Relaxed structures from a DFT study of N on O's site in amorphous In-Ga-Zn oxide (In:Ga:Zn = 1:3:2)

They can include metastable forms and reference structures, such as a clean host or a free molecule. Learned potentials proposed many of the starting structures, and made any amorphous part.

A periodic cell (Ga36In12NO95Zn24, charge -1), relaxed in HSE06:
168
Lattice="12.8426 0 0 0 12.8426 0 0 0 12.8426" pbc="T T T"
O 8.276 11.762 0.05
In 2.142 3.129 0.162
O 3.983 8.614 0.292
Ga 10.074 12.098 0.306
O 7.076 1.367 0.404
Ga 5.954 2.854 0.378
Zn 10.151 7.751 0.367
Zn 0.096 5.995 0.532
In 3.486 6.474 0.498
O 6.32 9.853 0.466
In 8.86 2.588 0.577
Zn 12.028 2.864 0.644
O 7.292 4.081 0.7
O 0.755 12.082 0.732
O 10.398 3.882 0.871
O 1.613 7.042 1.109
O 0.647 4.216 1.234
O 2.225 1.317 1.259
O 4.423 3.005 1.317
O 9.71 9.379 1.312
In 4.384 10.486 1.298
Ga 7.065 12.574 1.293
In 7.314 6.096 1.352
O 11.276 6.554 1.351
Zn 1.023 8.735 1.544
Zn 7.788 9.485 1.73
O 5.276 12.461 1.87
Zn 4.044 1.198 2.046
O 10.656 11.962 2.006
O 11.983 1.708 2.206
Ga 10.498 5.137 2.23
O 4.174 5.774 2.319
O 6.969 7.811 2.398
O 2.517 10.237 2.421
Ga 1.036 11.357 2.402
O 9.013 1.6 2.523
O 12.654 9.94 2.482
Ga 10.84 10.143 2.49
O 7.715 11.503 2.667
Zn 0.959 1.675 2.831
O 8.774 5.488 2.775
Ga 10.665 0.779 2.924
Zn 5.049 4.049 2.955
Zn 0.654 4.755 3.104
O 5.052 9.78 3.294
O 6.333 2.514 3.379
O 1.2 12.665 3.638
Zn 5.996 11.426 3.71
O 11.471 4.772 3.78
Ga 3.256 6.135 3.841
O 1.452 6.411 3.848
O 3.554 1.71 3.897
Zn 5.85 7.913 3.914
Ga 8.08 2.244 3.968
N 1.083 3.139 4.083
O 10.118 10.043 4.163
O 6.295 5.342 4.28
Zn 8.938 11.646 4.327
Ga 8.12 5.244 4.505
In 3.343 9.747 4.492
O 10.328 0.198 4.603
O 3.78 4.489 4.627
Ga 2.644 0.183 4.72
O 4.481 12.314 4.725
O 3.954 7.592 4.767
In 5.447 1.34 4.901
O 8.823 3.592 4.958
O 11.806 7.578 4.968
Zn 12.347 3.409 5.086
Ga 0.79 7.577 5.111
Ga 2.584 3.087 5.164
O 1.411 9.302 5.157
Zn 10.941 5.887 5.313
O 7.256 11.399 5.312
O 7.543 1.31 5.508
Ga 10.859 9.041 5.474
O 9.089 6.365 5.611
O 6.928 8.329 5.556
Ga 5.397 4.638 5.789
O 2.464 11.476 5.865
O 2.38 1.351 6.136
Ga 6.506 9.963 6.211
O 4.676 10.052 6.237
Zn 11.171 0.311 6.349
O 4.994 2.852 6.262
Ga 0.835 10.73 6.451
Ga 8.301 7.68 6.598
O 11.989 9.891 6.632
O 12.048 2.188 6.682
O 12 4.939 6.726
O 1.476 6.883 6.678
Zn 3.447 7.207 6.705
Zn 8.086 3.056 6.807
O 9.61 8.932 6.842
Ga 4.16 11.765 6.75
O 1.838 3.709 6.913
O 6.995 4.679 6.856
O 5.416 0.258 7.046
O 4.505 5.622 7.096
O 12.841 12.361 7.089
In 7.61 12.683 7.127
Ga 1.108 1.997 7.284
O 9.641 12.336 7.293
Zn 10.228 10.608 7.744
Ga 11.322 3.542 7.786
Ga 0.552 5.729 7.79
O 7.146 10.597 7.812
Ga 5.337 1.93 7.851
O 9.537 3.504 8.102
Zn 3.281 4.395 8.14
O 7.16 1.837 8.241
O 1.251 10.056 8.204
O 7.482 7.529 8.26
O 3.818 8.252 8.291
Zn 12.529 8.874 8.334
In 6.311 5.8 8.403
O 3.678 11.539 8.53
Ga 2.982 9.847 8.7
O 12.333 7.033 8.767
O 4.171 2.832 8.918
O 1.085 1.406 9.002
O 1.843 5.329 9.059
In 0.079 12.287 9.159
O 12.224 3.791 9.315
O 11.484 10.344 9.298
In 7.043 9.288 9.38
O 4.75 5.781 9.747
Ga 9.055 4.103 9.771
O 11.483 0.959 9.89
Ga 4.2 7.553 9.962
O 7.474 5.094 10.074
O 8.515 0.046 10.248
O 5.35 0.702 10.245
Zn 7.157 1.507 10.211
Ga 12.813 2.312 10.206
O 10.053 5.555 10.307
Ga 11.602 6.529 10.391
O 3.493 9.752 10.451
O 8.777 9.925 10.467
Ga 4.27 2.136 10.61
O 5.873 8.108 10.641
O 6.291 10.873 10.568
In 4.42 11.683 10.574
Ga 9.924 1.101 10.765
Ga 1.818 5.715 10.822
Ga 10.565 9.726 10.772
O 8.846 2.65 10.891
O 1.018 12.061 10.987
Zn 8.529 6.445 11.067
O 2.796 7.255 11.107
Ga 7.883 11.427 11.143
Zn 5.718 5.094 11.276
O 10.852 8.011 11.286
O 5.578 3.164 11.44
O 0.109 5.902 11.429
O 2.856 1.639 11.584
Zn 2.453 9.055 11.882
O 0.309 2.483 11.961
O 11.101 11.047 12.009
O 2.869 4.807 12.067
Ga 0.122 11.029 12.217
Ga 2.13 0.143 12.537
Ga 5.763 8.321 12.493
O 0.712 9.364 12.493
O 3.55 11.761 12.509
O 10.176 1.018 12.608
O 8.314 7.202 12.71
O 5.614 6.413 12.766
